Relaxed structures: I-42d AgGaS2(110) on I-42d AgAlS2(110)

1 cell of AgGaS2(110) on 1 of AgAlS2(110), with [1-11] along [1-11]; the film is strained by −0.3% and −0.5% in the plane and +0.5% along its normal. The learned potential PET-MAD placed the film on the substrate, for up to three pairs of terminations. DFT then relaxed up to 6 Å on each side of the interface, with the rest of the substrate held and the rest of the film rigid, and the same atoms of each slab alone.

The interface (20 Ag, 9 Al, 11 Ga and 40 S atoms), relaxed in r2SCAN+rVV10:
80
Lattice="6.5342 0 0 -1.5488 6.348 0 0 0 53.76" pbc="T T F"
S 4.639 3.828 7.083
S 2.456 0.876 7.747
Al 2.968 2.999 8.126
Ag -1.298 5.989 8.064
Ag 5.514 3.275 9.383
S 1.521 4.042 9.465
Al 1.729 6.293 9.604
S 5.388 0.724 9.854
S 2.159 0.625 11.462
Al 0.005 0.001 11.647
Ag 2.505 3.14 11.657
S 4.874 4.096 11.781
S 5.634 0.933 13.478
Ag 3.267 0 13.656
Al -0.774 3.174 13.656
S 1.372 3.828 13.834
S 4.639 3.828 15.496
Ag 0 0 15.674
Al 2.493 3.174 15.674
S 2.367 0.933 15.852
S 1.592 4.107 17.514
Al 3.267 0 17.692
Ag -0.774 3.174 17.692
S 5.414 0.654 17.87
S 2.152 0.657 19.537
Al 0.003 0.007 19.71
Ag 2.498 3.174 19.707
S 4.861 4.113 19.886
S 5.638 0.944 21.55
Ag 3.27 0.019 21.738
Al -0.765 3.186 21.727
S 1.383 3.847 21.901
S 4.654 3.846 23.568
Ag 0.007 0.014 23.744
Al 2.503 3.203 23.75
S 2.357 0.962 23.912
S 1.603 4.114 25.602
Ga 3.28 0.033 25.78
Ag -0.766 3.224 25.779
S 5.447 0.715 25.923
S 2.179 0.711 27.657
Ga 0.007 0.046 27.805
Ag 2.492 3.216 27.808
S 4.851 4.128 27.963
S 5.636 0.959 29.688
Ag 3.277 0.058 29.845
Ga -0.762 3.226 29.843
S 1.405 3.901 29.996
S 4.676 3.899 31.727
Ag 0.016 0.056 31.876
Ga 2.503 3.235 31.878
S 2.373 0.967 32.032
S 1.595 4.14 33.761
Ga 3.279 0.06 33.915
Ag -0.764 3.228 33.916
S 5.451 0.723 34.066
S 2.184 0.725 35.801
Ag 2.508 3.23 35.95
Ga 0.011 0.061 35.952
S 4.866 4.141 36.106
S 5.636 0.966 37.834
Ag 3.277 0.054 37.99
Ga -0.763 3.234 37.989
S 1.41 3.897 38.14
S 4.676 3.899 39.874
Ag 0.016 0.056 40.023
Ga 2.503 3.235 40.026
S 2.373 0.967 40.18
S 1.627 4.13 41.949
Ag -0.728 3.199 42.026
Ga 3.29 0.06 42.053
S 5.467 0.697 42.217
S 2.157 0.803 43.882
Ga -1.516 6.338 44.106
S 4.803 4.064 44.222
Ag 2.287 3.344 44.369
Ga -0.292 3.061 45.629
Ag 1.97 6.061 45.676
S 5.75 0.904 46.008
S 1.394 3.897 46.677

The strained slab of I-42d AgGaS2(110) alone (11 Ag, 11 Ga and 22 S atoms), relaxed in r2SCAN+rVV10:
44
Lattice="6.5342 0 0 -1.5488 6.348 0 0 0 34.56" pbc="T T F"
S 1.585 4.165 6.559
S 5.534 0.638 7.223
Ag -0.371 3.083 7.559
Ga 1.995 6.007 7.605
Ag 2.357 3.417 8.838
S 2.231 0.816 9.016
Ga 0.072 0.059 9.133
S 4.791 4.148 9.356
S 5.655 0.955 11.015
Ag 3.301 0.018 11.209
Ga -0.761 3.217 11.191
S 1.429 3.854 11.278
S 4.676 3.899 13.057
Ag 0.016 0.056 13.206
Ga 2.503 3.235 13.209
S 2.373 0.967 13.363
S 1.595 4.14 15.091
Ga 3.279 0.06 15.246
Ag -0.764 3.228 15.246
S 5.451 0.723 15.397
S 2.184 0.725 17.131
Ga 0.011 0.061 17.282
Ag 2.508 3.23 17.28
S 4.866 4.141 17.437
S 5.636 0.966 19.165
Ag 3.277 0.054 19.32
Ga -0.763 3.234 19.32
S 1.41 3.897 19.47
S 4.676 3.899 21.205
Ag 0.016 0.056 21.354
Ga 2.503 3.235 21.356
S 2.373 0.967 21.51
S 1.627 4.13 23.28
Ga 3.29 0.06 23.383
Ag -0.728 3.199 23.356
S 5.467 0.697 23.547
S 2.157 0.803 25.213
Ga -1.516 6.338 25.437
S 4.803 4.064 25.553
Ag 2.287 3.344 25.699
Ga -0.292 3.061 26.959
Ag 1.97 6.061 27.007
S 5.75 0.904 27.338
S 1.394 3.897 28.008
